Relaxed structures from a DFT study of CH2C(C)C(CH2)O adsorbed on Ru(10-11)

They can include metastable forms and reference structures, such as a clean host or a free molecule. Learned potentials proposed many of the starting structures, and made any amorphous part.

A slab (C5H4ORu56), relaxed in rev-vdW-DF2 with the first 28 atoms held:
66
Lattice="9.7555 0 0 -4.8777 9.4871 0 0 0 22.5" pbc="T T F"
Ru 3.493 0 6
Ru 8.371 1.355 6
Ru 3.493 2.711 6
Ru -1.385 4.066 6
Ru 3.493 5.421 6
Ru -1.385 6.777 6
Ru 3.493 8.132 6
Ru 0.866 0 6.343
Ru 5.743 1.355 6.343
Ru 0.866 2.711 6.343
Ru 5.744 4.066 6.343
Ru 0.866 5.421 6.343
Ru 5.744 6.777 6.343
Ru 0.866 8.132 6.343
Ru 7.241 0 8.058
Ru 2.363 1.355 8.058
Ru 7.241 2.711 8.058
Ru 2.363 4.066 8.058
Ru -2.515 5.421 8.058
Ru 2.363 6.777 8.058
Ru -2.515 8.132 8.058
Ru 4.614 0 8.401
Ru -0.264 1.355 8.401
Ru 4.614 2.711 8.401
Ru -0.264 4.066 8.401
Ru 4.614 5.421 8.401
Ru -0.264 6.777 8.401
Ru 4.614 8.132 8.401
Ru 1.234 2.698 10.124
Ru 6.097 4.077 10.14
Ru 6.08 6.78 10.141
Ru 1.23 8.14 10.122
Ru 1.218 0 10.159
Ru 6.104 1.367 10.17
Ru 1.245 5.447 10.157
Ru -1.424 5.442 10.438
Ru 8.352 0.023 10.511
Ru 3.475 1.348 10.48
Ru 8.359 2.696 10.452
Ru 3.454 4.066 10.493
Ru 3.467 6.793 10.478
Ru -1.409 8.135 10.494
Ru 5.024 0.018 12.139
Ru 4.985 2.721 12.133
Ru 0.098 4.077 12.072
Ru 4.996 5.425 12.139
Ru 5.009 8.101 12.149
Ru 0.149 1.358 12.176
Ru 0.106 6.797 12.179
Ru 2.387 2.682 12.429
Ru 2.321 8.136 12.418
Ru -2.503 9.448 12.42
Ru 7.246 1.34 12.502
Ru 7.186 4.129 12.521
Ru -2.507 6.785 12.504
Ru 2.355 5.403 12.559
C -1.043 5.399 13.322
O 7.905 2.834 14.001
C -0.514 3.124 14.124
C -0.137 4.546 14.124
C 0.395 2.003 14.28
C 1.223 5.046 14.451
H 1.395 2.265 14.672
H -0.009 1.129 14.807
H 1.206 6.05 14.899
H 1.829 4.36 15.06

A slab (C5H4ORu56), relaxed in rev-vdW-DF2 with the first 28 atoms held:
66
Lattice="9.7555 0 0 -4.8777 9.4871 0 0 0 22.5" pbc="T T F"
Ru 3.493 0 6
Ru 8.371 1.355 6
Ru 3.493 2.711 6
Ru -1.385 4.066 6
Ru 3.493 5.421 6
Ru -1.385 6.777 6
Ru 3.493 8.132 6
Ru 0.866 0 6.343
Ru 5.743 1.355 6.343
Ru 0.866 2.711 6.343
Ru 5.744 4.066 6.343
Ru 0.866 5.421 6.343
Ru 5.744 6.777 6.343
Ru 0.866 8.132 6.343
Ru 7.241 0 8.058
Ru 2.363 1.355 8.058
Ru 7.241 2.711 8.058
Ru 2.363 4.066 8.058
Ru -2.515 5.421 8.058
Ru 2.363 6.777 8.058
Ru -2.515 8.132 8.058
Ru 4.614 0 8.401
Ru -0.264 1.355 8.401
Ru 4.614 2.711 8.401
Ru -0.264 4.066 8.401
Ru 4.614 5.421 8.401
Ru -0.264 6.777 8.401
Ru 4.614 8.132 8.401
Ru 1.224 2.714 10.139
Ru 6.09 4.075 10.141
Ru 1.241 5.414 10.133
Ru 6.091 6.787 10.119
Ru 6.096 1.364 10.159
Ru 1.223 8.15 10.15
Ru -3.648 9.485 10.158
Ru 8.353 0.028 10.482
Ru 3.47 1.349 10.502
Ru 8.341 2.729 10.504
Ru 3.469 4.064 10.478
Ru -1.391 5.424 10.462
Ru 3.466 6.796 10.471
Ru -1.411 8.136 10.488
Ru 0.168 1.35 12.146
Ru 5.012 2.737 12.147
Ru 4.994 5.417 12.117
Ru 4.981 8.148 12.136
Ru 4.996 0.041 12.17
Ru 0.113 4.093 12.227
Ru 0.151 6.779 12.187
Ru 7.24 1.373 12.425
Ru 2.325 2.742 12.427
Ru 2.415 5.385 12.425
Ru 2.36 0.006 12.519
Ru 7.245 4.026 12.488
Ru -2.58 6.778 12.488
Ru 2.386 8.157 12.467
C -1.153 5.385 13.36
O -0.808 8.915 14.031
C -0.405 7.621 14.122
C 1.01 7.293 14.194
C -1.405 6.517 14.278
H 1.66 8.178 14.452
C -2.728 6.776 14.726
H 1.283 6.396 14.761
H 6.392 5.937 15.011
H -2.94 7.735 15.202

A slab (C5H4ORu56), relaxed in rev-vdW-DF2 with the first 28 atoms held:
66
Lattice="9.7555 0 0 -4.8777 9.4871 0 0 0 22.5" pbc="T T F"
Ru 3.493 0 6
Ru 8.371 1.355 6
Ru 3.493 2.711 6
Ru -1.385 4.066 6
Ru 3.493 5.421 6
Ru -1.385 6.777 6
Ru 3.493 8.132 6
Ru 0.866 0 6.343
Ru 5.743 1.355 6.343
Ru 0.866 2.711 6.343
Ru 5.744 4.066 6.343
Ru 0.866 5.421 6.343
Ru 5.744 6.777 6.343
Ru 0.866 8.132 6.343
Ru 7.241 0 8.058
Ru 2.363 1.355 8.058
Ru 7.241 2.711 8.058
Ru 2.363 4.066 8.058
Ru -2.515 5.421 8.058
Ru 2.363 6.777 8.058
Ru -2.515 8.132 8.058
Ru 4.614 0 8.401
Ru -0.264 1.355 8.401
Ru 4.614 2.711 8.401
Ru -0.264 4.066 8.401
Ru 4.614 5.421 8.401
Ru -0.264 6.777 8.401
Ru 4.614 8.132 8.401
Ru 6.089 1.368 10.127
Ru 6.095 4.068 10.13
Ru 1.205 8.146 10.143
Ru 1.216 0.009 10.153
Ru 1.238 2.711 10.154
Ru 1.217 5.426 10.156
Ru 6.079 6.773 10.152
Ru 8.349 0.017 10.491
Ru 3.454 1.356 10.478
Ru -1.364 2.715 10.477
Ru 3.462 4.071 10.491
Ru -1.401 5.414 10.487
Ru 3.46 6.785 10.492
Ru -1.421 8.138 10.48
Ru 4.993 0.02 12.136
Ru 5.01 2.715 12.122
Ru 4.997 5.405 12.142
Ru 0.095 6.828 12.124
Ru 4.998 8.104 12.137
Ru 0.155 4.13 12.211
Ru 0.125 1.309 12.262
Ru -2.56 6.76 12.416
Ru 2.312 8.163 12.407
Ru -2.505 9.418 12.435
Ru 7.189 1.33 12.453
Ru 2.477 2.688 12.472
Ru 7.226 4.096 12.484
Ru 2.358 5.512 12.458
C -1.258 2.699 13.321
C -0.184 2.287 14.207
C 0.74 4.669 14.279
C 0.954 3.24 14.354
C 0.029 0.898 14.474
O 2.159 2.749 14.509
H 1.659 5.237 14.564
H 8.922 0.262 14.677
H -0.157 5.106 14.725
H 0.959 0.626 14.979

A slab (C5H4ORu56), relaxed in rev-vdW-DF2 with the first 28 atoms held:
66
Lattice="9.7555 0 0 -4.8777 9.4871 0 0 0 22.5" pbc="T T F"
Ru 3.493 0 6
Ru 8.371 1.355 6
Ru 3.493 2.711 6
Ru -1.385 4.066 6
Ru 3.493 5.421 6
Ru -1.385 6.777 6
Ru 3.493 8.132 6
Ru 0.866 0 6.343
Ru 5.743 1.355 6.343
Ru 0.866 2.711 6.343
Ru 5.744 4.066 6.343
Ru 0.866 5.421 6.343
Ru 5.744 6.777 6.343
Ru 0.866 8.132 6.343
Ru 7.241 0 8.058
Ru 2.363 1.355 8.058
Ru 7.241 2.711 8.058
Ru 2.363 4.066 8.058
Ru -2.515 5.421 8.058
Ru 2.363 6.777 8.058
Ru -2.515 8.132 8.058
Ru 4.614 0 8.401
Ru -0.264 1.355 8.401
Ru 4.614 2.711 8.401
Ru -0.264 4.066 8.401
Ru 4.614 5.421 8.401
Ru -0.264 6.777 8.401
Ru 4.614 8.132 8.401
Ru 1.226 0.002 10.126
Ru 1.206 2.711 10.147
Ru 6.11 4.076 10.122
Ru 6.091 6.787 10.133
Ru 1.226 8.12 10.148
Ru 6.116 1.377 10.151
Ru 1.208 5.434 10.174
Ru 8.356 -0.001 10.47
Ru 3.462 1.358 10.456
Ru 8.352 2.72 10.489
Ru 3.458 4.06 10.496
Ru -1.412 5.442 10.51
Ru 3.47 6.771 10.491
Ru -1.409 8.123 10.478
Ru 5.089 0.018 12.127
Ru 0.126 1.36 12.133
Ru 5.036 5.431 12.136
Ru 4.99 8.133 12.129
Ru 4.987 2.724 12.195
Ru 0.144 4.053 12.157
Ru 0.112 6.785 12.202
Ru 7.204 4.045 12.42
Ru 2.355 5.419 12.431
Ru 2.402 8.086 12.437
Ru 2.341 0.005 12.523
Ru 7.294 1.401 12.457
Ru 2.364 2.732 12.502
Ru -2.536 6.732 12.499
C 3.81 1.424 13.347
C 4.311 0.283 14.123
O -1.211 7.368 14.07
C 5.748 0.091 14.23
C -1.561 8.67 14.291
H 6.313 0.999 14.526
H 1.213 8.661 14.73
C -2.882 9.033 14.678
H -3.584 8.23 14.912
H 1.841 0.489 15.205

A slab (C5H4ORu56), relaxed in rev-vdW-DF2 with the first 28 atoms held:
66
Lattice="9.7555 0 0 -4.8777 9.4871 0 0 0 22.5" pbc="T T F"
Ru 3.493 0 6
Ru 8.371 1.355 6
Ru 3.493 2.711 6
Ru -1.385 4.066 6
Ru 3.493 5.421 6
Ru -1.385 6.777 6
Ru 3.493 8.132 6
Ru 0.866 0 6.343
Ru 5.743 1.355 6.343
Ru 0.866 2.711 6.343
Ru 5.744 4.066 6.343
Ru 0.866 5.421 6.343
Ru 5.744 6.777 6.343
Ru 0.866 8.132 6.343
Ru 7.241 0 8.058
Ru 2.363 1.355 8.058
Ru 7.241 2.711 8.058
Ru 2.363 4.066 8.058
Ru -2.515 5.421 8.058
Ru 2.363 6.777 8.058
Ru -2.515 8.132 8.058
Ru 4.614 0 8.401
Ru -0.264 1.355 8.401
Ru 4.614 2.711 8.401
Ru -0.264 4.066 8.401
Ru 4.614 5.421 8.401
Ru -0.264 6.777 8.401
Ru 4.614 8.132 8.401
Ru 1.23 2.711 10.132
Ru 6.089 4.075 10.138
Ru 1.225 5.428 10.123
Ru 6.096 6.775 10.138
Ru 1.22 8.136 10.149
Ru -3.67 9.483 10.145
Ru 6.078 1.37 10.155
Ru 8.334 0.004 10.483
Ru 3.458 1.361 10.507
Ru 8.35 2.725 10.477
Ru 3.461 4.077 10.491
Ru -1.367 5.43 10.469
Ru 3.457 6.786 10.475
Ru -1.404 8.131 10.498
Ru 5 0.041 12.142
Ru 0.109 1.315 12.113
Ru 4.995 2.737 12.149
Ru 0.097 3.99 12.15
Ru 5.015 5.423 12.134
Ru 5.009 8.115 12.136
Ru 0.14 6.846 12.258
Ru 7.201 1.385 12.417
Ru 2.382 8.212 12.434
Ru -2.56 9.474 12.416
Ru 2.318 2.704 12.472
Ru 7.224 4.065 12.5
Ru 2.457 5.447 12.5
Ru -2.542 6.794 12.469
C -1.101 5.41 13.301
O 0.937 3.616 14.05
C -0.009 5.835 14.187
C 1.183 4.935 14.326
C 0.083 7.232 14.475
C 2.471 5.342 14.734
H -0.831 7.786 14.69
H 3.175 4.567 15.041
H 0.976 7.614 14.977
H 2.612 6.317 15.199
